Relaxed structures: F-43m ThNiSn(110) on I-42d CuInSe2(110)

3 cells of ThNiSn(110) on 2 of CuInSe2(110), with [1-1-2] along [1-10]; the film is strained by +2.5% and +2.1% in the plane and −1.8% along its normal. The learned potential PET-MAD placed the film on the substrate, for up to three pairs of terminations. DFT then relaxed up to 6 Å on each side of the interface, with the rest of the substrate held and the rest of the film rigid, and the same atoms of each slab alone.

The interface (22 Cu, 22 In, 30 Ni, 44 Se, 30 Sn and 30 Th atoms), relaxed in r2SCAN+rVV10:
178
Lattice="4.7131 6.689 0 -9.4933 6.689 0 0 0 57.6" pbc="T T F"
Se -6.941 7.616 7.108
Se 0.162 7.616 7.108
Se -2.388 4.078 7.275
Se -4.778 10.767 7.275
In -9.012 6.515 7.979
In -1.908 6.515 7.979
Cu -6.826 9.763 7.996
Cu 0.277 9.763 7.996
Cu -6.184 6.815 9.217
Cu 0.919 6.815 9.217
Se -5.91 4.343 9.32
Se 1.193 4.343 9.32
In -1.187 3.265 9.421
In -3.577 9.954 9.421
Se -3.761 7.378 9.552
Se 3.342 7.378 9.552
Se -7.209 7.451 11.32
Se -0.106 7.451 11.32
In -4.744 3.377 11.444
In 2.359 3.377 11.444
Cu -2.399 6.683 11.427
Cu 4.705 6.683 11.427
Se -2.302 4.273 11.578
Se -4.692 10.962 11.578
Se -1.115 0.937 13.368
Se -3.506 7.626 13.368
Cu -1.195 3.345 13.492
In -5.942 6.689 13.492
In 1.161 6.689 13.492
Cu -3.585 10.034 13.492
Se 1.099 4.08 13.616
Se -1.291 10.769 13.616
Se -2.453 4.08 15.414
Se -4.843 10.769 15.414
In 0 0 15.538
Cu -4.747 3.344 15.538
Cu 2.357 3.344 15.538
In -2.39 6.689 15.538
Se -7.057 7.626 15.661
Se 0.046 7.626 15.661
Se -5.862 4.282 17.46
Se 1.241 4.282 17.46
In -1.195 3.345 17.583
Cu -5.942 6.689 17.583
Cu 1.161 6.689 17.583
In -3.585 10.034 17.583
Se -3.648 7.424 17.707
Se 3.455 7.424 17.707
Se -7.199 7.424 19.506
Se -0.096 7.424 19.506
Cu 0 0 19.629
In -4.747 3.344 19.629
In 2.357 3.344 19.629
Cu -2.39 6.689 19.629
Se -2.31 4.282 19.753
Se -4.701 10.971 19.753
Se -1.115 0.937 21.551
Se -3.506 7.626 21.551
Cu -1.195 3.345 21.675
In -5.942 6.689 21.675
In 1.161 6.689 21.675
Cu -3.585 10.034 21.675
Se 1.099 4.08 21.798
Se -1.291 10.769 21.798
Cu -4.587 3.26 23.55
Se -4.84 10.796 23.602
Se -2.341 4.043 23.651
In -2.374 6.648 23.705
Se -7.138 7.718 23.718
Cu 2.341 3.452 23.777
In 4.635 6.715 23.779
Se 0.049 7.585 23.89
Cu -5.887 6.586 25.42
Se -5.653 4.181 25.533
Se 1.299 4.349 25.749
In -3.393 10.104 25.659
Se -3.663 7.48 25.827
In -1.098 3.296 25.863
Se 3.234 7.389 25.935
Cu 0.881 6.724 26.048
Se -7.481 7.429 27.137
Cu 4.501 6.505 27.79
Se -2.328 4.474 27.892
In -5.447 5.498 27.88
In -6.969 9.976 27.914
Se -0.323 7.501 28.016
Se -4.294 10.817 27.982
Cu -2.801 6.969 28.121
Th -0.072 5.073 29.842
Th -1.692 9.377 29.83
Sn -4.6 7.972 29.944
Sn 3.072 6.183 29.998
Th -7.808 7.16 30.025
Ni 0.804 7.787 30.23
Ni 2.107 3.63 30.29
Sn -3.353 3.663 30.27
Ni -5.457 5.327 30.322
Ni -1.55 4.381 32.232
Sn -0.737 7.193 32.249
Ni -3.116 8.837 32.21
Th -5.502 10.477 32.202
Sn 0.796 2.739 32.289
Th 2.466 8.24 32.349
Sn -2.359 11.574 32.292
Ni -4.689 13.227 32.258
Th -3.846 6.053 32.383
Sn -3.101 3.804 34.549
Th 0.059 4.923 34.55
Ni -5.491 5.475 34.549
Sn 3.205 6.034 34.549
Th -7.841 7.152 34.55
Ni 0.815 7.704 34.549
Sn -4.694 8.264 34.549
Th -1.534 9.382 34.55
Ni -7.084 9.934 34.549
Sn 0.849 2.689 36.82
Ni -1.541 4.36 36.82
Th -3.891 6.037 36.821
Sn -0.744 7.149 36.82
Th 2.416 8.267 36.821
Ni -3.134 8.819 36.82
Th -5.484 10.497 36.821
Sn -2.338 11.608 36.82
Ni -4.728 13.279 36.82
Sn -3.101 3.804 39.091
Th 0.059 4.923 39.092
Ni -5.491 5.475 39.091
Sn 3.205 6.034 39.091
Th -7.841 7.152 39.092
Ni 0.815 7.704 39.091
Sn -4.694 8.264 39.091
Th -1.534 9.382 39.092
Ni -7.084 9.934 39.091
Sn 0.849 2.689 41.362
Ni -1.541 4.36 41.362
Th -3.891 6.037 41.363
Sn -0.744 7.149 41.362
Th 2.416 8.267 41.363
Ni -3.134 8.819 41.362
Th -5.484 10.497 41.363
Sn -2.338 11.608 41.362
Ni -4.728 13.279 41.362
Sn -3.101 3.804 43.633
Th 0.059 4.923 43.634
Ni -5.491 5.475 43.633
Sn 3.205 6.034 43.633
Th -7.841 7.152 43.634
Ni 0.815 7.704 43.633
Sn -4.694 8.264 43.633
Th -1.534 9.382 43.634
Ni -7.084 9.934 43.633
Sn 0.849 2.689 45.904
Ni -1.541 4.36 45.904
Th -3.891 6.037 45.904
Sn -0.744 7.149 45.904
Th 2.416 8.267 45.904
Ni -3.134 8.819 45.904
Th -5.484 10.497 45.904
Sn -2.338 11.608 45.904
Ni -4.728 13.279 45.904
Sn -3.13 3.793 48.176
Th 0.035 4.915 48.216
Ni -5.453 5.482 48.193
Sn 3.177 6.023 48.176
Th -7.865 7.144 48.216
Ni 0.854 7.712 48.193
Sn -4.723 8.252 48.176
Th -1.559 9.374 48.216
Ni -7.046 9.942 48.193
Ni -1.495 4.373 50.235
Ni -3.088 8.833 50.235
Ni -4.682 13.292 50.235
Th -3.946 6.012 50.369
Th 2.361 8.242 50.369
Th -5.539 10.472 50.369
Sn 0.721 2.645 50.476
Sn -0.872 7.104 50.476
Sn -2.465 11.563 50.476

The strained slab of F-43m ThNiSn(110) alone (30 Ni, 30 Sn and 30 Th atoms), relaxed in r2SCAN+rVV10:
90
Lattice="4.7131 6.689 0 -9.4933 6.689 0 0 0 33.6" pbc="T T F"
Sn -3.23 3.729 6.559
Th 0.009 4.881 6.64
Sn 3.077 5.958 6.559
Th -7.891 7.111 6.64
Sn -4.823 8.188 6.559
Th -1.585 9.341 6.64
Ni -5.525 5.435 6.868
Ni 0.781 7.665 6.868
Ni -7.119 9.895 6.868
Ni -1.448 4.359 8.787
Th -3.907 6.001 8.833
Ni -9.348 6.588 8.787
Th 2.4 8.231 8.833
Ni -3.041 8.818 8.787
Th -5.5 10.46 8.833
Sn 0.811 2.653 8.867
Sn -0.782 7.112 8.867
Sn -2.375 11.571 8.867
Sn -3.091 3.78 11.123
Th 0.069 4.898 11.124
Ni -5.481 5.45 11.123
Sn 3.215 6.009 11.123
Th -7.831 7.128 11.124
Ni 0.825 7.68 11.123
Sn -4.685 8.239 11.123
Th -1.524 9.357 11.124
Ni -7.075 9.909 11.123
Sn 0.859 2.665 13.394
Ni -1.531 4.335 13.394
Th -3.881 6.013 13.395
Sn -0.735 7.124 13.394
Th 2.425 8.243 13.395
Ni -3.125 8.795 13.394
Th -5.474 10.472 13.395
Sn -2.328 11.584 13.394
Ni -4.718 13.254 13.394
Sn -3.091 3.78 15.665
Th 0.069 4.898 15.666
Ni -5.481 5.45 15.665
Sn 3.215 6.009 15.665
Th -7.831 7.128 15.666
Ni 0.825 7.68 15.665
Sn -4.685 8.239 15.665
Th -1.524 9.357 15.666
Ni -7.075 9.909 15.665
Sn 0.859 2.665 17.936
Ni -1.531 4.335 17.936
Th -3.881 6.013 17.937
Sn -0.735 7.124 17.936
Th 2.425 8.243 17.937
Ni -3.125 8.795 17.936
Th -5.474 10.472 17.937
Sn -2.328 11.584 17.936
Ni -4.718 13.254 17.936
Sn -3.091 3.78 20.207
Th 0.069 4.898 20.208
Ni -5.481 5.45 20.207
Sn 3.215 6.009 20.207
Th -7.831 7.128 20.208
Ni 0.825 7.68 20.207
Sn -4.685 8.239 20.207
Th -1.524 9.357 20.208
Ni -7.075 9.909 20.207
Sn 0.859 2.665 22.478
Ni -1.531 4.335 22.479
Th -3.881 6.013 22.479
Sn -0.735 7.124 22.478
Th 2.425 8.243 22.479
Ni -3.125 8.795 22.479
Th -5.474 10.472 22.479
Sn -2.328 11.584 22.478
Ni -4.718 13.254 22.479
Sn -3.12 3.768 24.75
Th 0.044 4.89 24.79
Ni -5.443 5.458 24.767
Sn 3.187 5.998 24.75
Th -7.856 7.12 24.79
Ni 0.864 7.688 24.767
Sn -4.713 8.228 24.75
Th -1.549 9.349 24.79
Ni -7.036 9.917 24.767
Ni -1.485 4.349 26.81
Ni -3.078 8.808 26.81
Ni -4.672 13.268 26.81
Th -3.936 5.988 26.943
Th 2.37 8.217 26.943
Th -5.529 10.447 26.943
Sn 0.731 2.62 27.05
Sn -0.862 7.079 27.05
Sn -2.456 11.539 27.05
